Relaxed structures: P2/c ZnWO4(110) on I4/mmm Sr4As2O(001)

2 cells of ZnWO4(110) on 3 of Sr4As2O(001), with [001] along [010]; the film is strained by −1.1% and −1.6% in the plane and +2.0% along its normal. The learned potential PET-MAD placed the film on the substrate, for up to three pairs of terminations. DFT then relaxed up to 6 Å on each side of the interface, with the rest of the substrate held and the rest of the film rigid, and the same atoms of each slab alone.

The interface (18 As, 89 O, 36 Sr, 20 W and 20 Zn atoms), relaxed in r2SCAN+rVV10:
183
Lattice="4.8388 0 0 0 14.5165 0 0 0 56" pbc="T T F"
Sr 0.001 0.007 7.29
Sr 0.001 4.846 7.29
Sr 0.001 9.684 7.29
As 2.416 2.415 7.823
As 2.416 7.254 7.823
As 2.416 12.093 7.823
O 0 -0.001 9.894
O 0 4.838 9.894
O 0 9.676 9.894
Sr 2.418 0 10.02
Sr 4.836 2.42 10.022
Sr 2.418 4.838 10.02
Sr 4.836 7.259 10.022
Sr 2.418 9.677 10.02
Sr 4.836 12.098 10.022
As 2.419 2.419 12.278
As 2.419 7.258 12.278
As 2.419 12.097 12.278
Sr 0 0 12.888
Sr 0 4.839 12.888
Sr 0 9.678 12.888
Sr 2.419 2.419 15.39
Sr 2.419 7.258 15.39
Sr 2.419 12.097 15.39
As 0 0 16
As 0 4.839 16
As 0 9.678 16
Sr 2.419 0 18.215
Sr 0 2.419 18.215
O 2.419 2.419 18.215
Sr 2.419 4.839 18.215
Sr 0 7.258 18.215
O 2.419 7.258 18.215
Sr 2.419 9.678 18.215
Sr 0 12.097 18.215
O 2.419 12.097 18.215
As 0 0 20.429
As 0 4.839 20.429
As 0 9.678 20.429
Sr 2.419 2.419 21.039
Sr 2.419 7.258 21.039
Sr 2.419 12.097 21.039
Sr 0 0 23.541
Sr 0 4.839 23.541
Sr 0 9.678 23.541
As 2.419 2.419 24.151
As 2.419 7.258 24.151
As 2.419 12.097 24.151
O 0.027 4.846 26.115
O 4.799 14.499 26.08
Sr 2.443 4.831 26.199
Sr 4.83 7.241 26.195
Sr 2.405 9.671 26.213
O 4.823 9.659 26.183
Sr 4.824 12.117 26.299
Sr 0.056 2.389 26.354
Sr 2.374 0.036 26.71
As 2.324 7.26 28.352
As 2.728 2.919 28.53
As 2.45 11.665 28.617
O 1.198 0.198 28.991
Sr 4.829 9.418 29.087
Sr 0.064 4.984 29.158
Sr 4.469 13.34 30.151
W 1.74 1.201 30.376
O 0.718 2.609 30.749
O 3.084 5.698 30.748
O 1.715 9.075 30.7
Zn 2.46 3.865 30.849
Zn 2.258 10.921 30.92
O 3.428 0.893 31.005
W 2.56 7.451 31.015
O 4.159 8.169 31.317
O 0.667 4.886 31.615
O 0.505 11.665 31.606
O 1.049 0.154 31.75
O 3.256 3.499 32.643
O 1.661 7.174 32.575
O 3.136 10.765 32.717
Zn 4.446 1.081 32.754
W 4.77 4.519 33.159
Zn 4.827 8.033 33.227
O 3.87 13.382 33.237
W 4.677 11.787 33.278
O 0.753 2.627 33.451
O 4.024 6.108 33.538
O 0.758 9.845 33.535
O 3.007 1.267 34.164
O 1.463 4.763 34.291
O 3.125 8.574 34.349
O 1.393 12.136 34.259
Zn 2.352 6.535 34.541
W 2.299 10.128 34.54
W 2.297 2.903 34.557
Zn 2.353 13.876 34.584
O 3.83 3.839 35.049
O 3.828 11.2 35.038
O 0.651 0.214 35.231
O 0.7 7.495 35.243
O 1.587 2.784 36.18
O 1.587 10.042 36.18
O 3.234 6.399 36.365
O 3.234 13.657 36.365
W 4.771 0.122 36.847
W 4.771 7.381 36.847
Zn 4.744 3.718 36.853
Zn 4.744 10.976 36.853
O 4.008 1.725 37.087
O 0.814 5.476 37.133
O 4.008 8.983 37.087
O 0.814 12.734 37.133
O 1.463 0.427 37.943
O 1.463 7.685 37.943
O 3.106 4.183 37.985
O 3.106 11.441 37.985
Zn 2.369 2.189 38.223
W 2.341 5.784 38.231
Zn 2.369 9.447 38.223
W 2.341 13.042 38.231
O 3.882 6.765 38.708
O 3.882 14.024 38.708
O 0.689 3.12 38.899
O 0.689 10.378 38.899
O 1.61 5.699 39.859
O 1.61 12.957 39.859
O 3.257 2.056 40.043
O 3.257 9.314 40.043
W 4.794 3.038 40.526
Zn 4.767 6.633 40.532
W 4.794 10.296 40.526
Zn 4.767 13.892 40.532
O 0.837 1.133 40.812
O 4.032 4.64 40.766
O 0.837 8.391 40.812
O 4.032 11.899 40.766
O 1.486 3.342 41.621
O 1.486 10.6 41.621
O 3.129 7.098 41.664
O 3.129 14.356 41.664
W 2.364 1.441 41.91
Zn 2.393 5.104 41.902
W 2.364 8.699 41.91
Zn 2.393 12.362 41.902
O 3.905 2.422 42.387
O 3.905 9.681 42.387
O 0.712 6.035 42.578
O 0.712 13.294 42.578
O 1.621 1.338 43.525
O 1.621 8.596 43.525
O 3.27 4.956 43.732
O 3.27 12.214 43.732
Zn 4.779 2.275 44.243
W 4.806 5.925 44.188
Zn 4.779 9.534 44.243
W 4.806 13.184 44.188
O 4.025 0.26 44.425
O 4.025 7.518 44.425
O 0.841 4.05 44.512
O 0.841 11.308 44.512
O 3.114 2.762 45.309
O 1.477 6.244 45.324
O 3.114 10.021 45.309
O 1.477 13.502 45.324
Zn 2.33 0.791 45.51
Zn 2.33 8.049 45.51
W 2.382 4.358 45.609
W 2.382 11.617 45.609
O 3.925 5.341 46.12
O 3.925 12.599 46.12
O 0.62 1.642 46.161
O 0.62 8.9 46.161
O 1.706 4.266 47.239
O 1.706 11.524 47.239
O 2.965 0.922 47.367
O 2.965 8.18 47.367
W 4.65 1.297 47.746
Zn 0.22 5.338 47.728
W 4.65 8.555 47.746
Zn 0.22 12.596 47.728
O 0.398 7.018 48.529
O 0.398 14.276 48.529
O 4.678 2.75 48.7
O 4.678 10.009 48.7

The strained slab of P2/c ZnWO4(110) alone (80 O, 20 W and 20 Zn atoms), relaxed in r2SCAN+rVV10:
120
Lattice="4.8388 0 0 0 14.5165 0 0 0 32" pbc="T T F"
O 2.199 6.652 6.509
O 1.863 1.492 6.987
O 2.703 13.011 6.986
O 1.85 9.471 7.099
Zn 2.266 11.212 7.632
W 2.371 7.848 7.721
W 2.591 0.068 7.829
Zn 1.888 3.047 8.063
O 4.106 8.018 8.08
O 4.196 0.662 8.229
O 0.667 4.501 8.282
O 0.547 11.918 8.311
O 1.62 7.242 9.296
O 3.26 3.426 9.419
O 3.198 10.789 9.439
O 1.72 14.387 9.365
W 4.767 4.487 9.895
Zn 4.769 8.082 9.927
W 4.756 11.717 9.931
Zn 4.832 0.749 10.113
O 0.906 2.535 10.122
O 4 6.062 10.133
O 0.797 9.87 10.226
O 4.035 13.341 10.252
O 1.464 4.763 10.996
O 3.122 1.293 11.14
O 3.12 8.574 11.078
O 1.454 12.039 11.053
Zn 2.337 6.603 11.217
W 2.362 2.895 11.349
W 2.333 10.168 11.341
Zn 2.387 13.746 11.342
O 3.91 3.855 11.77
O 3.852 11.139 11.834
O 0.709 0.238 12.015
O 0.676 7.48 12.004
O 1.595 2.784 12.955
O 1.595 10.043 12.955
O 3.242 6.399 13.139
O 3.242 13.657 13.139
W 4.779 0.123 13.622
Zn 4.752 3.719 13.628
W 4.779 7.381 13.622
Zn 4.752 10.977 13.628
O 4.016 1.726 13.862
O 0.822 5.477 13.908
O 4.016 8.984 13.862
O 0.822 12.735 13.908
O 1.471 0.427 14.717
O 1.471 7.686 14.717
O 3.114 4.183 14.76
O 3.114 11.442 14.76
Zn 2.378 2.189 14.998
W 2.349 5.784 15.006
Zn 2.378 9.448 14.998
W 2.349 13.042 15.006
O 3.89 6.766 15.483
O 3.89 14.024 15.483
O 0.697 3.121 15.674
O 0.697 10.379 15.674
O 1.618 5.7 16.633
O 1.618 12.958 16.633
O 3.265 2.056 16.818
O 3.265 9.314 16.818
W 4.802 3.038 17.301
Zn 4.775 6.634 17.307
W 4.802 10.296 17.301
Zn 4.775 13.892 17.307
O 4.04 4.641 17.541
O 4.04 11.899 17.541
O 0.845 1.134 17.586
O 0.845 8.392 17.586
O 1.494 3.342 18.396
O 3.137 7.099 18.439
O 1.494 10.601 18.396
O 3.137 14.357 18.439
W 2.372 1.441 18.684
Zn 2.401 5.105 18.676
W 2.372 8.699 18.684
Zn 2.401 12.363 18.676
O 3.913 2.423 19.162
O 3.913 9.681 19.162
O 0.72 6.036 19.352
O 0.72 13.294 19.352
O 1.629 1.339 20.3
O 1.629 8.597 20.3
O 3.278 4.957 20.507
O 3.278 12.215 20.507
Zn 4.787 2.276 21.018
W 4.814 5.926 20.962
Zn 4.787 9.534 21.018
W 4.814 13.184 20.962
O 4.033 0.26 21.2
O 4.033 7.518 21.2
O 0.849 4.051 21.287
O 0.849 11.309 21.287
O 3.122 2.763 22.084
O 1.485 6.245 22.099
O 3.122 10.021 22.084
O 1.485 13.503 22.099
Zn 2.338 0.791 22.285
Zn 2.338 8.05 22.285
W 2.39 4.359 22.384
W 2.39 11.617 22.384
O 0.628 1.642 22.936
O 3.933 5.341 22.895
O 0.628 8.901 22.936
O 3.933 12.6 22.895
O 1.714 4.266 24.014
O 1.714 11.525 24.014
O 2.973 0.922 24.142
O 2.973 8.181 24.142
W 4.658 1.297 24.521
Zn 0.228 5.338 24.503
W 4.658 8.555 24.521
Zn 0.228 12.597 24.503
O 0.406 7.019 25.303
O 0.406 14.277 25.303
O 4.686 2.751 25.475
O 4.686 10.009 25.475

The interface (18 As, 89 O, 36 Sr, 20 W and 20 Zn atoms), relaxed in r2SCAN+rVV10:
183
Lattice="4.8388 0 0 0 14.5165 0 0 0 56" pbc="T T F"
Sr 0.001 0.007 6.765
Sr 0.001 4.846 6.765
Sr 0.001 9.684 6.765
As 2.416 2.415 7.299
As 2.416 7.254 7.299
As 2.416 12.093 7.299
O 0 -0.001 9.369
O 0 4.838 9.369
O 0 9.676 9.369
Sr 2.418 0 9.495
Sr 4.836 2.42 9.498
Sr 2.418 4.838 9.495
Sr 4.836 7.259 9.498
Sr 2.418 9.677 9.495
Sr 4.836 12.098 9.498
As 2.419 2.419 11.754
As 2.419 7.258 11.754
As 2.419 12.097 11.754
Sr 0 0 12.364
Sr 0 4.839 12.364
Sr 0 9.678 12.364
Sr 2.419 2.419 14.866
Sr 2.419 7.258 14.866
Sr 2.419 12.097 14.866
As 0 0 15.476
As 0 4.839 15.476
As 0 9.678 15.476
Sr 2.419 0 17.69
Sr 0 2.419 17.69
O 2.419 2.419 17.69
Sr 2.419 4.839 17.69
Sr 0 7.258 17.69
O 2.419 7.258 17.69
Sr 2.419 9.678 17.69
Sr 0 12.097 17.69
O 2.419 12.097 17.69
As 0 0 19.905
As 0 4.839 19.905
As 0 9.678 19.905
Sr 2.419 2.419 20.515
Sr 2.419 7.258 20.515
Sr 2.419 12.097 20.515
Sr 0 0 23.017
Sr 0 4.839 23.017
Sr 0 9.678 23.017
As 2.419 2.419 23.627
As 2.419 7.258 23.627
As 2.419 12.097 23.627
O 4.809 4.812 25.518
O 4.81 9.696 25.536
Sr 4.771 7.245 25.658
Sr 2.389 9.588 25.706
Sr 2.516 0.002 25.768
Sr 2.386 4.922 25.798
Sr 0 12.018 26.02
Sr 4.831 2.528 26.122
O 0.132 0.019 26.245
As 2.248 7.3 27.678
As 2.377 11.6 28.133
As 2.352 2.946 28.384
Sr 4.824 9.245 28.735
Sr 0.757 0.02 28.835
Sr 4.803 5.352 28.981
O 3.437 0.078 29.857
O 3.884 7.431 30.079
Zn 2.334 11.521 30.492
Zn 2.393 3.486 30.758
O 1.485 5.931 30.856
O 1.356 13.347 30.931
O 3.834 5.07 31.482
W 2.855 7.038 31.459
W 2.868 14.395 31.52
O 1.99 1.441 31.631
O 1.931 8.563 31.589
O 3.741 12.44 31.614
O 1.157 3.749 32.346
O 1.144 11.049 32.256
O 4.424 0.114 32.53
O 4.398 7.223 32.633
W 0.428 5.378 32.737
W 0.428 12.636 32.715
Zn 0.535 1.869 32.937
Zn 0.539 9.024 32.888
O 1.993 6.295 33.275
O 1.971 13.612 33.284
O 3.655 2.654 33.505
O 3.708 9.882 33.502
O 4.569 12.47 34.342
O 4.569 5.145 34.355
O 1.414 1.559 34.648
O 1.421 8.811 34.629
W 2.946 2.564 35.118
Zn 2.908 6.146 35.085
W 2.954 9.81 35.096
Zn 2.896 13.406 35.087
O 2.168 4.171 35.331
O 2.171 11.42 35.302
O 3.831 0.639 35.389
O 3.828 7.891 35.396
O 4.476 2.845 36.201
O 1.28 6.601 36.244
O 4.476 10.103 36.201
O 1.28 13.859 36.244
W 0.515 0.943 36.49
Zn 0.544 4.607 36.482
W 0.515 8.202 36.49
Zn 0.544 11.865 36.482
O 2.056 1.925 36.967
O 2.056 9.183 36.967
O 3.702 5.538 37.158
O 3.702 12.796 37.158
O 4.623 0.859 38.118
O 4.623 8.117 38.118
O 1.431 4.474 38.302
O 1.431 11.732 38.302
Zn 2.941 1.793 38.791
W 2.968 5.456 38.785
Zn 2.941 9.051 38.791
W 2.968 12.714 38.785
O 2.206 7.058 39.025
O 2.206 14.317 39.025
O 3.85 3.551 39.071
O 3.85 10.809 39.071
O 1.303 2.258 39.923
O 4.499 5.76 39.88
O 1.303 9.516 39.923
O 4.499 13.018 39.88
Zn 0.567 0.264 40.16
W 0.538 3.859 40.169
Zn 0.567 7.522 40.16
W 0.538 11.117 40.169
O 2.079 4.84 40.646
O 2.079 12.098 40.646
O 3.725 1.195 40.837
O 3.725 8.453 40.837
O 4.646 3.774 41.796
O 4.646 11.033 41.796
O 1.454 0.131 41.981
O 1.454 7.389 41.981
W 2.991 1.113 42.464
Zn 2.964 4.708 42.47
W 2.991 8.371 42.464
Zn 2.964 11.967 42.47
O 2.229 2.715 42.704
O 3.873 6.466 42.749
O 2.229 9.974 42.704
O 3.873 13.725 42.749
O 4.519 1.414 43.547
O 4.519 8.673 43.547
O 1.334 5.181 43.603
O 1.334 12.439 43.603
W 0.563 6.779 43.82
W 0.563 14.037 43.82
Zn 0.612 3.165 43.884
Zn 0.612 10.423 43.884
O 2.099 0.508 44.313
O 2.099 7.766 44.313
O 3.81 4.085 44.579
O 3.81 11.343 44.579
O 4.671 6.718 45.459
O 4.671 13.976 45.459
O 1.568 3.006 45.614
O 1.568 10.265 45.614
Zn 2.913 0.454 46.117
Zn 2.913 7.712 46.117
W 3.069 3.901 46.208
W 3.069 11.159 46.208
O 3.942 2.084 46.529
O 2.473 5.619 46.479
O 3.942 9.342 46.529
O 2.473 12.878 46.479
Zn 0.685 6.013 47.16
Zn 0.685 13.271 47.16
O 4.648 4.299 47.336
O 4.648 11.557 47.336
O 1.332 0.646 47.38
O 1.332 7.905 47.38
W 0.646 2.376 47.744
W 0.646 9.634 47.744
O 2.158 3.34 48.018
O 2.158 10.598 48.018
O 4.803 2.144 49.274
O 4.803 9.402 49.274

The strained slab of P2/c ZnWO4(110) alone (80 O, 20 W and 20 Zn atoms), relaxed in r2SCAN+rVV10:
120
Lattice="4.8388 0 0 0 14.5165 0 0 0 33.6" pbc="T T F"
O 3.538 7.164 6.997
O 3.538 14.422 6.997
O 1.341 5.976 8.248
O 1.341 13.234 8.248
W 2.855 6.936 8.527
W 2.855 14.194 8.527
O 2.18 1.41 8.886
O 3.696 5.027 8.939
O 2.18 8.669 8.886
O 3.696 12.286 8.939
Zn 2.817 3.309 9.103
Zn 2.817 10.568 9.103
O 4.403 7.237 9.745
O 4.403 14.496 9.745
O 1.033 3.707 9.796
O 1.033 10.966 9.796
W 0.436 5.424 10.069
W 0.436 12.682 10.07
Zn 0.591 1.611 10.158
Zn 0.591 8.869 10.158
O 1.937 6.319 10.654
O 1.937 13.577 10.654
O 3.671 2.611 10.819
O 3.671 9.869 10.819
O 4.53 5.232 11.697
O 4.53 12.49 11.697
O 1.404 1.554 11.963
O 1.404 8.812 11.963
Zn 2.892 6.159 12.389
Zn 2.892 13.418 12.389
W 2.937 2.545 12.454
W 2.937 9.803 12.454
O 3.822 0.647 12.724
O 2.161 4.143 12.662
O 3.822 7.905 12.724
O 2.161 11.401 12.662
O 4.469 2.85 13.526
O 4.469 10.108 13.526
O 1.273 6.606 13.569
O 1.273 13.865 13.569
W 0.508 0.949 13.815
Zn 0.536 4.612 13.807
W 0.508 8.207 13.815
Zn 0.536 11.871 13.807
O 2.049 1.93 14.292
O 2.049 9.189 14.292
O 3.695 5.544 14.483
O 3.695 12.802 14.483
O 4.616 0.865 15.443
O 4.616 8.123 15.443
O 1.424 4.479 15.627
O 1.424 11.737 15.627
Zn 2.933 1.799 16.116
W 2.961 5.461 16.11
Zn 2.933 9.057 16.116
W 2.961 12.72 16.11
O 3.843 3.557 16.395
O 2.198 7.064 16.35
O 3.843 10.815 16.395
O 2.198 14.322 16.35
O 1.296 2.263 17.248
O 4.492 5.766 17.205
O 1.296 9.522 17.248
O 4.492 13.024 17.205
Zn 0.559 0.269 17.485
W 0.531 3.864 17.493
Zn 0.559 7.528 17.485
W 0.531 11.122 17.493
O 2.071 4.846 17.971
O 2.071 12.104 17.971
O 3.718 1.201 18.162
O 3.718 8.459 18.162
O 4.639 3.78 19.121
O 4.639 11.038 19.121
O 1.447 0.136 19.306
O 1.447 7.394 19.306
W 2.984 1.118 19.789
Zn 2.957 4.714 19.794
W 2.984 8.377 19.789
Zn 2.957 11.972 19.794
O 2.221 2.721 20.029
O 2.221 9.979 20.029
O 3.866 6.472 20.074
O 3.866 13.73 20.074
O 4.512 1.42 20.872
O 1.326 5.186 20.928
O 4.512 8.678 20.872
O 1.326 12.445 20.928
W 0.556 6.784 21.145
W 0.556 14.043 21.145
Zn 0.605 3.17 21.209
Zn 0.605 10.428 21.209
O 2.091 0.513 21.638
O 2.091 7.772 21.638
O 3.803 4.091 21.904
O 3.803 11.349 21.904
O 4.664 6.723 22.784
O 4.664 13.981 22.784
O 1.561 3.012 22.939
O 1.561 10.27 22.939
Zn 2.906 0.459 23.442
Zn 2.906 7.718 23.442
W 3.062 3.907 23.533
W 3.062 11.165 23.533
O 2.466 5.625 23.804
O 2.466 12.883 23.804
O 3.935 2.089 23.854
O 3.935 9.347 23.854
Zn 0.678 6.019 24.485
Zn 0.678 13.277 24.485
O 1.325 0.652 24.705
O 4.641 4.304 24.661
O 1.325 7.91 24.705
O 4.641 11.562 24.661
W 0.639 2.381 25.069
W 0.639 9.639 25.069
O 2.151 3.345 25.343
O 2.151 10.604 25.343
O 4.796 2.15 26.599
O 4.796 9.408 26.599
